Relaxed structures from a DFT study of these cases, among others:
- the reaction Zr(C2H5)* + F* + C2H6(g) → Zr(C2H5)2* + HF(g) at a top Zr atom (originally bonded to 6 F) on β-ZrF4(100)
- the reaction Zr(C2H5)2* + 2 F* → Zr vacancy + ZrF2(C2H5)2(g) at a top Zr atom (originally bonded to 6 F) on β-ZrF4(100)
- the reaction Zr* + 4 F* → Zr vacancy + ZrF4(g) at a top Zr atom (originally bonded to 6 F) on β-ZrF4(100)
- the reaction Zr* + 4 F* + 2 C2H6(g) → Zr vacancy + ZrF2(C2H5)2(g) + 2 HF(g) at a top Zr atom (originally bonded to 6 F) on β-ZrF4(100)
- the etch reaction ZrF4(s) + 2 C2H6(g) → ZrF2(C2H5)2(g) + 2 HF(g) of bulk ZrF4 (C2/c)
- the reaction Zr(C2H5)* + F* + Zn(C2H5)2(g) → Zr(C2H5)2* + ZnF(C2H5)(g) at a top Zr atom (originally bonded to 6 F) on β-ZrF4(100)
- the reaction Zr* + 4 F* + 2 Zn(C2H5)2(g) → Zr vacancy + ZrF2(C2H5)2(g) + 2 ZnF(C2H5)(g) at a top Zr atom (originally bonded to 6 F) on β-ZrF4(100)
- a top Zr atom (originally bonded to 6 F) carrying 1 C2H5 (the surface has 1 F fewer) on β-ZrF4(100)

They can include metastable forms and reference structures, such as a clean host or a free molecule. Learned potentials proposed many of the starting structures, and made any amorphous part.

A slab (C4F126H10Zr32), relaxed in r2SCAN+rVV10 with the first 54 atoms held:
172
Lattice="12.5928 0 0 3.1541 12.1914 0 0 0 32.5" pbc="T T F"
F 8.293 0.229 6.013
F 3.203 1.425 6
F 3.574 6.325 6.014
F 11.076 7.521 6
F 10.513 4.226 6.604
F 6.764 6.041 6.618
F 5.794 10.322 6.604
F 14.638 12.137 6.618
F 1.495 4.386 6.896
F 9.369 10.482 6.896
F 5.878 0.895 7.079
F 13.751 6.991 7.079
F 4.005 3.724 7.285
F 11.879 9.819 7.285
Zr 4.113 1.719 7.613
Zr 2.83 5.574 7.57
Zr 11.987 7.815 7.613
Zr 10.704 11.67 7.57
F 10.845 2.102 8.087
F 6.126 8.197 8.088
F 8.74 5.354 8.188
F 4.021 11.45 8.188
F 11.486 5.972 8.32
F 6.767 12.068 8.32
F 4.787 5.819 8.4
F 12.66 11.915 8.4
Zr 11.532 0.152 8.48
Zr 10.416 4.125 8.471
Zr 6.812 6.248 8.48
Zr 5.697 10.221 8.471
F 7.436 0.999 9.049
F 2.662 2.151 9
F 2.717 7.094 9.049
F 10.536 8.247 9.001
F 0.376 1.393 9.327
F 5.309 2.244 9.284
F 8.855 3.015 9.265
F 12.305 3.808 9.312
F 6.688 4.335 9.289
F 8.249 7.488 9.327
F 13.182 8.34 9.285
F 4.135 9.111 9.265
F 7.586 9.904 9.312
F 14.561 10.431 9.289
F 2.225 4.56 9.396
F 10.1 10.656 9.396
F 10.72 0.757 10.428
Zr 7.088 2.545 10.386
Zr 1.327 2.974 10.4
F 10.132 5.055 10.414
F 6.001 6.853 10.428
Zr 2.369 8.641 10.386
Zr 9.201 9.069 10.4
F 5.413 11.15 10.414
F 6.198 0.947 11.422
F 9.721 7.284 11.448
F 1.83 1.197 11.452
F 8.64 1.643 11.503
F 3.099 3.34 11.482
F 5.62 3.47 11.546
F 8.03 4.047 11.478
F 14.082 7.056 11.454
F 3.92 7.738 11.477
F 10.959 9.456 11.493
F 13.486 9.583 11.538
F 3.306 10.155 11.455
F 8.668 10.739 11.536
F 12.28 2.456 11.562
F 13.399 4.635 11.558
F 7.583 8.542 11.583
Zr 9.389 5.394 12.343
Zr 4.663 11.482 12.335
F 12.207 0.097 12.376
Zr 10.611 1.465 12.369
F 10.293 3.487 12.379
F 7.5 6.185 12.371
Zr 5.884 7.559 12.373
F 5.587 9.579 12.353
F 5.094 5.679 12.732
F 11.392 5.676 12.789
F 6.664 11.783 12.777
F 12.947 11.797 12.768
F 2.701 5.194 13.112
F 12.467 7.885 13.149
Zr 8.677 12.078 13.145
F 4.603 1.79 13.163
Zr 4.291 3.82 13.157
Zr 13.409 5.998 13.177
Zr 12.182 9.91 13.174
F 10.554 11.271 13.176
F 6.927 1.303 13.873
F 4.562 7.885 13.948
F 1.502 0.651 13.97
F 9.337 1.821 14.018
F 2.651 2.85 14.028
F 6.223 3.676 14.035
F 9.382 6.741 13.972
F 2.155 7.35 14.022
F 10.509 8.935 14.005
F 14.116 9.749 14.014
F 8.326 10.121 14.022
F 3.951 10.433 13.994
F 11.824 1.884 14.085
F 13.104 4.08 14.083
F 8.664 4.321 14.06
F 7.079 7.917 14.111
F 4.944 0.18 15.086
Zr 0.993 2.281 15.143
Zr 7.778 2.713 15.072
F 4.158 4.621 15.097
F 12.703 6.324 15.122
Zr 8.853 8.411 15.124
F 12.059 10.622 15.129
Zr 3.114 8.88 15.153
F 8.201 0.902 16.137
F 4.93 9.195 16.092
F 2.674 1.454 16.173
F 6.057 2.208 16.168
F 3.455 7.052 16.209
F 10.529 7.624 16.194
F 13.922 8.39 16.247
F 9.743 10.023 16.222
F 0.242 0.793 16.343
F 9.429 3.102 16.335
F 1.891 3.849 16.293
F 8.218 6.723 16.289
F 12.154 3.17 16.447
F 7.289 4.28 16.407
F 2.739 10.418 16.379
F 7.465 9.083 16.494
Zr 3.324 5.147 17.027
Zr 12.393 7.297 17.032
Zr 4.507 1.117 17.055
F 11.368 5.449 17.135
Zr 11.219 11.228 17.06
F 6.823 11.448 17.126
F 5.371 5.793 17.156
F 4.141 3.236 17.336
F 13.203 11.677 17.308
F 6.226 0.012 17.438
F 14.043 6.04 17.389
F 11.925 9.294 17.446
Zr 10.766 3.648 17.839
Zr 7.242 5.72 17.869
Zr 5.994 9.605 17.938
F 4.563 11.058 18.09
Zr 15.184 11.899 18.128
F 10.804 1.691 18.202
F 9.098 4.829 18.309
F 7.08 7.584 18.502
F 4.644 8.427 18.613
F 4.3 1.169 18.92
F 3.455 5.256 18.894
F 12.206 7.178 18.905
F 11.187 11.314 18.948
H 1.123 1.69 18.964
H 14.146 9.388 19
F 6.693 4.782 19.408
C 14.743 10.192 19.429
F 6.953 10.09 19.495
C 0.531 1.007 19.604
F 11.46 3.983 19.554
H 13.764 12.15 19.835
H 3.019 9.774 19.931
H 12.396 1.647 20.115
H 5.464 12.057 20.168
C 13.929 11.136 20.296
H 12.909 10.801 20.463
C 1.461 0.363 20.634
H 14.412 11.37 21.243
H 4.093 11.808 21.239
H 1.872 1.101 21.328

A slab (C4F126H10Zr32), relaxed in r2SCAN+rVV10 with the first 54 atoms held:
172
Lattice="12.5928 0 0 3.1541 12.1914 0 0 0 32.5" pbc="T T F"
F 8.293 0.229 6.013
F 3.203 1.425 6
F 3.574 6.325 6.014
F 11.076 7.521 6
F 10.513 4.226 6.604
F 6.764 6.041 6.618
F 5.794 10.322 6.604
F 14.638 12.137 6.618
F 1.495 4.386 6.896
F 9.369 10.482 6.896
F 5.878 0.895 7.079
F 13.751 6.991 7.079
F 4.005 3.724 7.285
F 11.879 9.819 7.285
Zr 4.113 1.719 7.613
Zr 2.83 5.574 7.57
Zr 11.987 7.815 7.613
Zr 10.704 11.67 7.57
F 10.845 2.102 8.087
F 6.126 8.197 8.088
F 8.74 5.354 8.188
F 4.021 11.45 8.188
F 11.486 5.972 8.32
F 6.767 12.068 8.32
F 4.787 5.819 8.4
F 12.66 11.915 8.4
Zr 11.532 0.152 8.48
Zr 10.416 4.125 8.471
Zr 6.812 6.248 8.48
Zr 5.697 10.221 8.471
F 7.436 0.999 9.049
F 2.662 2.151 9
F 2.717 7.094 9.049
F 10.536 8.247 9.001
F 0.376 1.393 9.327
F 5.309 2.244 9.284
F 8.855 3.015 9.265
F 12.305 3.808 9.312
F 6.688 4.335 9.289
F 8.249 7.488 9.327
F 13.182 8.34 9.285
F 4.135 9.111 9.265
F 7.586 9.904 9.312
F 14.561 10.431 9.289
F 2.225 4.56 9.396
F 10.1 10.656 9.396
F 10.72 0.757 10.428
Zr 7.088 2.545 10.386
Zr 1.327 2.974 10.4
F 10.132 5.055 10.414
F 6.001 6.853 10.428
Zr 2.369 8.641 10.386
Zr 9.201 9.069 10.4
F 5.413 11.15 10.414
F 6.194 0.946 11.418
F 9.721 7.283 11.449
F 1.831 1.198 11.451
F 8.639 1.64 11.504
F 3.104 3.341 11.475
F 5.622 3.469 11.548
F 8.03 4.045 11.48
F 14.082 7.057 11.455
F 3.921 7.738 11.477
F 10.957 9.459 11.497
F 13.484 9.584 11.538
F 3.307 10.154 11.455
F 8.669 10.738 11.536
F 12.28 2.456 11.562
F 13.398 4.634 11.558
F 7.583 8.542 11.583
Zr 9.389 5.392 12.343
Zr 4.662 11.481 12.335
F 12.205 0.095 12.373
Zr 10.611 1.464 12.368
F 10.293 3.486 12.379
F 7.501 6.184 12.371
Zr 5.885 7.559 12.372
F 5.588 9.578 12.354
F 5.095 5.679 12.731
F 11.391 5.678 12.786
F 6.664 11.783 12.777
F 12.946 11.798 12.773
F 2.702 5.198 13.104
F 12.469 7.885 13.15
Zr 8.678 12.079 13.141
F 4.599 1.793 13.166
Zr 4.289 3.823 13.153
Zr 13.407 5.999 13.18
Zr 12.183 9.91 13.179
F 10.555 11.273 13.188
F 6.926 1.318 13.854
F 4.562 7.881 13.949
F 1.499 0.65 13.966
F 9.339 1.823 14.021
F 2.637 2.858 14.005
F 6.22 3.684 14.04
F 9.383 6.739 13.973
F 2.156 7.345 14.027
F 10.51 8.933 14.006
F 14.123 9.747 14.009
F 8.326 10.118 14.02
F 3.951 10.431 13.994
F 11.823 1.881 14.081
F 13.097 4.088 14.081
F 8.671 4.318 14.068
F 7.079 7.914 14.112
F 4.958 0.18 15.08
Zr 0.993 2.287 15.133
Zr 7.774 2.711 15.071
F 4.147 4.617 15.097
F 12.698 6.326 15.127
Zr 8.854 8.409 15.122
Zr 3.114 8.874 15.149
F 12.067 10.606 15.137
F 8.179 0.877 16.111
F 2.693 1.468 16.135
F 4.93 9.202 16.088
F 6.057 2.21 16.173
F 3.457 7.055 16.216
F 10.532 7.625 16.199
F 13.911 8.394 16.237
F 9.741 10.019 16.224
F 1.886 3.847 16.299
F 8.224 6.722 16.291
F 0.273 0.817 16.355
F 9.412 3.057 16.367
F 12.136 3.179 16.422
F 7.296 4.284 16.405
F 2.744 10.408 16.383
F 7.466 9.081 16.492
Zr 4.499 1.114 17.047
Zr 3.323 5.145 17.033
Zr 12.393 7.301 17.044
Zr 11.208 11.227 17.067
F 6.794 11.448 17.08
F 11.368 5.444 17.153
F 5.371 5.785 17.166
F 4.142 3.235 17.341
F 13.193 11.683 17.323
F 6.199 0.002 17.434
F 14.044 6.044 17.39
F 11.914 9.3 17.473
Zr 10.77 3.635 17.839
Zr 7.248 5.72 17.871
Zr 5.999 9.618 17.929
F 4.554 11.084 18.101
Zr 15.166 11.867 18.127
F 10.874 1.663 18.205
F 9.104 4.819 18.31
F 7.081 7.587 18.497
F 4.654 8.44 18.605
H 14.427 9.217 18.787
F 4.221 1.141 18.904
F 3.444 5.243 18.9
F 12.201 7.172 18.914
F 11.165 11.396 18.944
H 0.77 1.611 19.395
F 6.702 4.788 19.415
C 14.7 10.104 19.372
F 11.485 3.945 19.548
F 6.976 10.115 19.469
H 3.08 9.865 19.816
C 0.26 0.753 19.879
H 12.656 10.204 20.134
H 11.998 1.202 20.404
H 5.266 11.91 20.383
C 13.672 10.376 20.477
C 1.211 0.092 20.87
H 13.712 11.405 20.852
H 13.841 9.73 21.343
H 3.885 11.439 21.371
H 1.538 0.786 21.649

A slab (C4F126H10Zr32), relaxed in r2SCAN+rVV10 with the first 54 atoms held:
172
Lattice="12.5928 0 0 3.1541 12.1914 0 0 0 32.5" pbc="T T F"
F 8.293 0.229 6.013
F 3.203 1.425 6
F 3.574 6.325 6.014
F 11.076 7.521 6
F 10.513 4.226 6.604
F 6.764 6.041 6.618
F 5.794 10.322 6.604
F 14.638 12.137 6.618
F 1.495 4.386 6.896
F 9.369 10.482 6.896
F 5.878 0.895 7.079
F 13.751 6.991 7.079
F 4.005 3.724 7.285
F 11.879 9.819 7.285
Zr 4.113 1.719 7.613
Zr 2.83 5.574 7.57
Zr 11.987 7.815 7.613
Zr 10.704 11.67 7.57
F 10.845 2.102 8.087
F 6.126 8.197 8.088
F 8.74 5.354 8.188
F 4.021 11.45 8.188
F 11.486 5.972 8.32
F 6.767 12.068 8.32
F 4.787 5.819 8.4
F 12.66 11.915 8.4
Zr 11.532 0.152 8.48
Zr 10.416 4.125 8.471
Zr 6.812 6.248 8.48
Zr 5.697 10.221 8.471
F 7.436 0.999 9.049
F 2.662 2.151 9
F 2.717 7.094 9.049
F 10.536 8.247 9.001
F 0.376 1.393 9.327
F 5.309 2.244 9.284
F 8.855 3.015 9.265
F 12.305 3.808 9.312
F 6.688 4.335 9.289
F 8.249 7.488 9.327
F 13.182 8.34 9.285
F 4.135 9.111 9.265
F 7.586 9.904 9.312
F 14.561 10.431 9.289
F 2.225 4.56 9.396
F 10.1 10.656 9.396
F 10.72 0.757 10.428
Zr 7.088 2.545 10.386
Zr 1.327 2.974 10.4
F 10.132 5.055 10.414
F 6.001 6.853 10.428
Zr 2.369 8.641 10.386
Zr 9.201 9.069 10.4
F 5.413 11.15 10.414
F 6.195 0.959 11.447
F 1.832 1.199 11.448
F 14.089 7.053 11.446
F 9.713 7.282 11.45
F 8.635 1.643 11.503
F 12.274 2.46 11.55
F 3.111 3.345 11.466
F 5.617 3.469 11.545
F 8.026 4.051 11.476
F 3.924 7.74 11.486
F 10.957 9.44 11.498
F 13.493 9.585 11.546
F 3.309 10.152 11.457
F 8.66 10.744 11.531
F 13.407 4.636 11.56
F 7.58 8.544 11.58
Zr 9.389 5.392 12.348
Zr 4.659 11.483 12.334
F 12.201 0.094 12.365
Zr 10.606 1.466 12.363
F 10.285 3.488 12.379
F 7.503 6.189 12.377
Zr 5.891 7.56 12.376
F 5.587 9.58 12.361
F 5.105 5.68 12.751
F 11.393 5.682 12.781
F 6.662 11.783 12.781
F 12.946 11.796 12.761
Zr 4.292 3.816 13.15
F 2.712 5.21 13.116
F 12.476 7.886 13.13
F 10.549 11.252 13.145
F 4.61 1.786 13.211
Zr 13.412 6.007 13.172
Zr 12.183 9.912 13.177
Zr 8.673 12.064 13.159
F 1.48 0.651 13.949
F 6.924 1.248 13.931
F 2.61 2.864 13.947
F 9.321 1.816 14.019
F 11.815 1.918 14.041
F 6.24 3.656 14.021
F 9.39 6.744 13.98
F 2.159 7.363 14.02
F 4.576 7.889 13.964
F 8.355 10.093 14.011
F 3.946 10.423 13.999
F 13.09 4.113 14.071
F 8.659 4.323 14.066
F 7.086 7.924 14.118
F 10.55 8.918 14.057
F 14.105 9.746 14.052
F 4.908 0.106 15.109
Zr 0.985 2.31 15.107
Zr 7.772 2.708 15.084
F 4.17 4.569 15.102
F 12.699 6.348 15.127
Zr 8.863 8.402 15.148
F 12.047 10.685 15.108
Zr 3.13 8.865 15.153
F 2.696 1.456 16.063
F 4.926 9.202 16.141
F 12.756 0.842 16.247
F 8.211 0.947 16.207
F 6.015 2.176 16.151
F 3.484 7.018 16.185
F 9.77 10.002 16.231
F 9.439 3.136 16.317
F 1.895 3.852 16.259
F 8.174 6.713 16.276
F 10.51 7.579 16.254
F 13.972 8.383 16.288
F 12.127 3.224 16.374
F 7.266 4.24 16.442
F 2.782 10.423 16.395
F 7.478 9.11 16.524
Zr 3.334 5.12 17.035
Zr 12.413 7.295 17.049
Zr 4.477 1.08 17.055
Zr 11.244 11.241 17.057
F 5.379 5.758 17.191
F 6.649 11.454 17.216
F 13.251 11.65 17.241
F 4.108 3.191 17.35
F 11.43 5.45 17.258
F 14.068 6.031 17.382
F 11.944 9.297 17.404
F 9.359 12.149 17.411
Zr 10.782 3.605 17.84
Zr 7.259 5.697 17.887
Zr 5.999 9.52 18.001
F 10.795 1.648 18.141
Zr 15.247 11.924 18.058
H 1.833 1.071 18.28
F 9.11 4.813 18.291
F 4.416 10.812 18.402
F 7.151 7.579 18.518
H 0.665 2.333 18.571
F 4.693 8.246 18.598
H 14.668 9.808 18.634
F 4.409 1.146 18.929
C 0.942 1.311 18.876
F 3.439 5.207 18.904
F 12.316 7.25 18.932
F 11.263 11.33 18.943
F 6.717 4.811 19.456
F 11.366 3.887 19.606
F 6.92 10.05 19.561
H 13.311 9.665 19.7
C 14.329 10.051 19.68
C 14.406 11.532 20.036
H 13.428 11.969 20.232
H 14.98 9.425 20.289
C 1.326 1.312 20.352
H 2.165 1.982 20.562
H 1.632 0.315 20.679
H 15.083 11.738 20.861
H 0.487 1.623 20.977

A slab (C4F126H10Zr32), relaxed in r2SCAN+rVV10 with the first 54 atoms held:
172
Lattice="12.5928 0 0 3.1541 12.1914 0 0 0 32.5" pbc="T T F"
F 8.293 0.229 6.013
F 3.203 1.425 6
F 3.574 6.325 6.014
F 11.076 7.521 6
F 10.513 4.226 6.604
F 6.764 6.041 6.618
F 5.794 10.322 6.604
F 14.638 12.137 6.618
F 1.495 4.386 6.896
F 9.369 10.482 6.896
F 5.878 0.895 7.079
F 13.751 6.991 7.079
F 4.005 3.724 7.285
F 11.879 9.819 7.285
Zr 4.113 1.719 7.613
Zr 2.83 5.574 7.57
Zr 11.987 7.815 7.613
Zr 10.704 11.67 7.57
F 10.845 2.102 8.087
F 6.126 8.197 8.088
F 8.74 5.354 8.188
F 4.021 11.45 8.188
F 11.486 5.972 8.32
F 6.767 12.068 8.32
F 4.787 5.819 8.4
F 12.66 11.915 8.4
Zr 11.532 0.152 8.48
Zr 10.416 4.125 8.471
Zr 6.812 6.248 8.48
Zr 5.697 10.221 8.471
F 7.436 0.999 9.049
F 2.662 2.151 9
F 2.717 7.094 9.049
F 10.536 8.247 9.001
F 0.376 1.393 9.327
F 5.309 2.244 9.284
F 8.855 3.015 9.265
F 12.305 3.808 9.312
F 6.688 4.335 9.289
F 8.249 7.488 9.327
F 13.182 8.34 9.285
F 4.135 9.111 9.265
F 7.586 9.904 9.312
F 14.561 10.431 9.289
F 2.225 4.56 9.396
F 10.1 10.656 9.396
F 10.72 0.757 10.428
Zr 7.088 2.545 10.386
Zr 1.327 2.974 10.4
F 10.132 5.055 10.414
F 6.001 6.853 10.428
Zr 2.369 8.641 10.386
Zr 9.201 9.069 10.4
F 5.413 11.15 10.414
F 6.184 0.952 11.426
F 9.717 7.282 11.447
F 1.837 1.201 11.452
F 8.635 1.639 11.507
F 3.116 3.348 11.458
F 5.621 3.465 11.548
F 8.029 4.045 11.482
F 14.087 7.06 11.455
F 3.924 7.735 11.477
F 10.95 9.448 11.509
F 13.486 9.589 11.542
F 3.311 10.146 11.457
F 8.665 10.743 11.531
F 12.278 2.458 11.558
F 13.406 4.637 11.557
F 7.581 8.544 11.578
F 12.206 0.089 12.348
Zr 9.39 5.393 12.345
Zr 4.662 11.483 12.335
Zr 10.61 1.464 12.366
F 10.293 3.486 12.38
F 7.504 6.186 12.375
Zr 5.887 7.561 12.373
F 5.589 9.581 12.355
F 5.104 5.68 12.745
F 11.391 5.685 12.777
F 6.666 11.781 12.788
F 12.948 11.8 12.78
Zr 4.284 3.821 13.145
F 2.711 5.219 13.1
F 12.474 7.885 13.138
Zr 8.678 12.071 13.145
F 4.597 1.789 13.21
Zr 13.407 6.004 13.181
Zr 12.184 9.909 13.182
F 10.552 11.259 13.177
F 6.933 1.304 13.855
F 2.596 2.878 13.936
F 4.558 7.89 13.949
F 1.49 0.644 13.96
F 9.343 1.832 14.032
F 6.225 3.676 14.026
F 9.39 6.743 13.974
F 2.147 7.354 14.043
F 14.115 9.745 14.033
F 8.353 10.095 14.006
F 3.944 10.426 13.992
F 11.832 1.86 14.057
F 13.083 4.117 14.065
F 8.675 4.32 14.077
F 7.08 7.93 14.106
F 10.548 8.912 14.063
F 4.992 0.122 15.103
Zr 0.993 2.308 15.114
Zr 7.764 2.709 15.066
F 4.14 4.576 15.1
F 12.686 6.343 15.144
Zr 8.859 8.402 15.138
F 12.056 10.634 15.124
Zr 3.121 8.873 15.155
F 2.773 1.498 16.036
F 8.174 0.88 16.12
F 4.926 9.207 16.101
F 6.05 2.189 16.163
F 8.148 6.734 16.238
F 3.481 7.035 16.189
F 9.752 9.992 16.243
F 12.035 3.194 16.277
F 1.863 3.85 16.291
F 10.507 7.539 16.278
F 13.954 8.41 16.289
F 0.378 0.881 16.393
F 9.365 3.061 16.414
F 7.251 4.284 16.383
F 2.769 10.462 16.372
F 7.467 9.107 16.503
Zr 4.502 1.094 17.046
Zr 3.328 5.128 17.036
Zr 12.418 7.304 17.071
Zr 11.22 11.227 17.063
F 6.721 11.458 17.129
F 5.354 5.774 17.192
F 13.222 11.638 17.236
F 4.138 3.215 17.347
F 11.56 5.392 17.373
F 14.09 6.064 17.389
F 11.914 9.294 17.435
F 9.36 12.164 17.459
Zr 10.753 3.595 17.833
Zr 7.251 5.719 17.85
Zr 5.987 9.579 17.956
F 10.852 1.602 18.077
F 9.148 4.949 18.149
Zr 15.167 11.876 18.098
F 4.488 10.98 18.202
H 13.054 2.959 18.446
F 7.077 7.59 18.493
F 4.629 8.383 18.589
H 2.007 2.209 18.71
F 4.266 1.139 18.911
F 3.426 5.193 18.909
F 11.273 11.383 18.944
F 12.343 7.272 18.953
H 14.47 9.491 19.054
C 1.041 2.375 19.189
F 6.785 4.74 19.392
F 6.914 10.095 19.518
C 0.387 1.061 19.588
C 14.552 10.431 19.63
F 10.916 3.739 19.702
H 13.514 10.699 19.887
H 1.204 3.06 20.025
H 1.117 0.458 20.139
H 12.148 1.253 20.285
H 3.827 9.959 20.652
C 2.788 10.196 20.891
H 14.992 9.364 21.486
H 15.386 11.082 21.528

A slab (C4F126H10Zr32), relaxed in r2SCAN+rVV10 with the first 54 atoms held:
172
Lattice="12.5928 0 0 3.1541 12.1914 0 0 0 32.5" pbc="T T F"
F 8.293 0.229 6.013
F 3.203 1.425 6
F 3.574 6.325 6.014
F 11.076 7.521 6
F 10.513 4.226 6.604
F 6.764 6.041 6.618
F 5.794 10.322 6.604
F 14.638 12.137 6.618
F 1.495 4.386 6.896
F 9.369 10.482 6.896
F 5.878 0.895 7.079
F 13.751 6.991 7.079
F 4.005 3.724 7.285
F 11.879 9.819 7.285
Zr 4.113 1.719 7.613
Zr 2.83 5.574 7.57
Zr 11.987 7.815 7.613
Zr 10.704 11.67 7.57
F 10.845 2.102 8.087
F 6.126 8.197 8.088
F 8.74 5.354 8.188
F 4.021 11.45 8.188
F 11.486 5.972 8.32
F 6.767 12.068 8.32
F 4.787 5.819 8.4
F 12.66 11.915 8.4
Zr 11.532 0.152 8.48
Zr 10.416 4.125 8.471
Zr 6.812 6.248 8.48
Zr 5.697 10.221 8.471
F 7.436 0.999 9.049
F 2.662 2.151 9
F 2.717 7.094 9.049
F 10.536 8.247 9.001
F 0.376 1.393 9.327
F 5.309 2.244 9.284
F 8.855 3.015 9.265
F 12.305 3.808 9.312
F 6.688 4.335 9.289
F 8.249 7.488 9.327
F 13.182 8.34 9.285
F 4.135 9.111 9.265
F 7.586 9.904 9.312
F 14.561 10.431 9.289
F 2.225 4.56 9.396
F 10.1 10.656 9.396
F 10.72 0.757 10.428
Zr 7.088 2.545 10.386
Zr 1.327 2.974 10.4
F 10.132 5.055 10.414
F 6.001 6.853 10.428
Zr 2.369 8.641 10.386
Zr 9.201 9.069 10.4
F 5.413 11.15 10.414
F 6.215 0.953 11.445
F 9.714 7.286 11.439
F 1.829 1.19 11.453
F 8.643 1.647 11.494
F 3.099 3.327 11.479
F 5.625 3.478 11.549
F 8.025 4.056 11.472
F 13.387 4.636 11.549
F 14.087 7.058 11.465
F 3.917 7.74 11.487
F 10.961 9.451 11.493
F 13.477 9.58 11.525
F 3.301 10.155 11.466
F 12.285 2.452 11.566
F 7.572 8.546 11.561
F 8.681 10.738 11.555
Zr 9.383 5.394 12.337
F 5.577 9.579 12.344
Zr 4.667 11.482 12.342
F 12.213 0.096 12.394
Zr 10.613 1.466 12.372
F 10.294 3.486 12.37
F 7.49 6.192 12.388
Zr 5.881 7.562 12.368
F 5.087 5.687 12.742
F 11.388 5.678 12.765
F 6.672 11.782 12.785
F 12.96 11.787 12.758
F 2.691 5.17 13.088
F 4.615 1.791 13.155
Zr 4.298 3.819 13.157
Zr 13.395 5.979 13.175
F 12.485 7.885 13.162
Zr 12.179 9.909 13.164
F 10.569 11.284 13.171
Zr 8.689 12.09 13.168
F 9.383 6.759 13.942
F 1.512 0.643 13.978
F 6.91 1.289 13.967
F 9.316 1.808 13.99
F 2.663 2.823 14.031
F 4.562 7.89 13.976
F 10.516 8.937 14.006
F 14.146 9.726 13.972
F 3.982 10.415 14.028
F 11.824 1.896 14.091
F 6.234 3.673 14.063
F 13.111 4.067 14.082
F 8.681 4.33 14.052
F 2.158 7.287 14.056
F 7.072 8.021 14.057
F 8.341 10.171 14.055
F 4.898 0.226 15.121
Zr 7.823 2.746 15.118
F 4.137 4.609 15.076
F 12.621 6.286 15.102
Zr 8.847 8.408 15.117
Zr 3.078 8.85 15.127
F 12.094 10.63 15.117
Zr 1.003 2.281 15.151
F 7.986 6.78 16.099
F 8.231 0.914 16.182
F 2.679 1.412 16.223
F 6.096 2.268 16.243
F 9.581 3.038 16.241
F 10.447 7.58 16.203
F 13.855 8.355 16.173
F 4.885 9.155 16.214
F 9.766 10.042 16.192
F 0.24 0.75 16.289
F 1.939 3.826 16.279
F 3.47 7.087 16.271
F 2.722 10.375 16.366
F 12.213 3.14 16.516
F 7.463 4.293 16.465
F 7.527 9.154 16.555
Zr 3.366 5.148 17.033
Zr 12.342 7.247 17.023
Zr 4.549 1.171 17.061
F 5.383 5.595 17.113
Zr 11.232 11.216 17.055
F 11.245 5.423 17.174
F 6.89 11.43 17.209
F 14.026 6.019 17.306
F 13.237 11.646 17.292
F 6.244 0.013 17.44
F 4.118 3.209 17.396
F 11.881 9.253 17.407
Zr 10.765 3.59 17.899
Zr 7.348 5.829 17.933
Zr 6.034 9.694 17.872
F 4.566 11.098 18.056
Zr 15.174 11.873 18.074
F 6.221 7.675 18.222
F 10.888 1.61 18.311
H 3.83 8.631 18.376
H 14.049 9.349 18.436
H 0.932 1.455 18.499
F 8.998 4.376 18.451
F 8.717 6.976 18.616
F 4.328 1.124 18.932
F 3.396 5.312 18.906
F 12.273 7.139 18.896
F 11.262 11.31 18.939
C 14.774 9.868 19.068
C 3.366 8.947 19.331
F 11.693 3.944 19.503
F 6.597 5.066 19.487
C 0.973 1.304 19.611
F 6.667 9.973 19.623
H 2.013 1.037 19.792
H 3.106 7.997 19.808
H 0.776 2.299 20.007
H 4.121 9.415 19.974
H 14.262 10.075 20.015
C 12.599 0.238 20.12
H 11.757 0.659 20.674
H 3.651 11.677 20.732
